Relaxed point defects in La2IrGe3 (Fmmm)

Each is one defect in a periodic cell, named by the atoms that it adds and removes. Nearby atoms may have rearranged, and its site needn't be the most stable one. Unless it was free, the lattice is the bulk crystal's, which may come from another functional.

One La vacancy (Ge30Ir10La19), relaxed in r2SCAN+rVV10:
59
Lattice="8.5546 7.3572 4.3353 8.5546 -7.3572 4.3353 -21.3864 0 -21.6764" pbc="T T T"
Ir -12.833 -2.439 -17.315
Ge -14.97 -1.253 -17.34
Ge -14.97 1.253 -17.34
Ir -12.833 2.439 -17.315
La -10.714 -3.688 -15.161
La -12.839 0 -15.231
La -10.714 3.688 -15.161
La -8.539 0 -15.107
Ir -8.528 -2.44 -13.005
Ge -10.653 -1.246 -12.972
Ge -6.407 -1.241 -13.014
Ge -10.653 1.246 -12.972
Ge -6.407 1.241 -13.014
Ir -8.528 2.44 -13.005
Ge -8.593 -4.876 -12.938
Ge -8.593 4.876 -12.938
La -8.52 0 -10.881
La -6.409 -3.671 -10.831
La -6.409 3.671 -10.831
Ge -4.272 -4.918 -8.718
Ge -6.339 -1.234 -8.735
Ge -2.216 -1.234 -8.736
Ge -6.339 1.234 -8.735
Ge -2.216 1.234 -8.736
Ge -4.272 4.918 -8.718
Ir -4.276 -2.517 -8.567
Ir -4.276 2.517 -8.567
La -4.28 0 -6.565
La -2.17 -3.675 -6.485
La -2.17 3.675 -6.485
La -0.004 0 -6.444
Ir -0.008 -2.446 -4.362
Ir -0.008 2.446 -4.362
Ge 0.034 -4.879 -4.267
Ge -2.128 -1.252 -4.32
Ge 2.109 -1.244 -4.307
Ge 2.109 1.244 -4.307
Ge -2.128 1.252 -4.32
Ge 0.034 4.879 -4.267
La 2.182 -3.682 -2.17
La -0.007 0 -2.206
La 2.182 3.682 -2.17
La 4.277 0 -2.098
Ir 4.264 -2.421 0.005
Ge 6.41 -1.254 0.01
Ge 2.135 -1.24 -0.009
Ge 2.135 1.24 -0.009
Ge 6.41 1.254 0.01
Ir 4.264 2.421 0.005
Ge 4.272 -4.858 0.063
Ge 4.272 4.858 0.063
La 4.264 0 2.121
La 6.417 -3.676 2.198
La 8.545 0 2.23
La 6.417 3.676 2.198
Ge 8.562 -4.874 4.312
Ge 10.681 -1.25 4.338
Ge 10.681 1.25 4.338
Ge 8.562 4.874 4.312
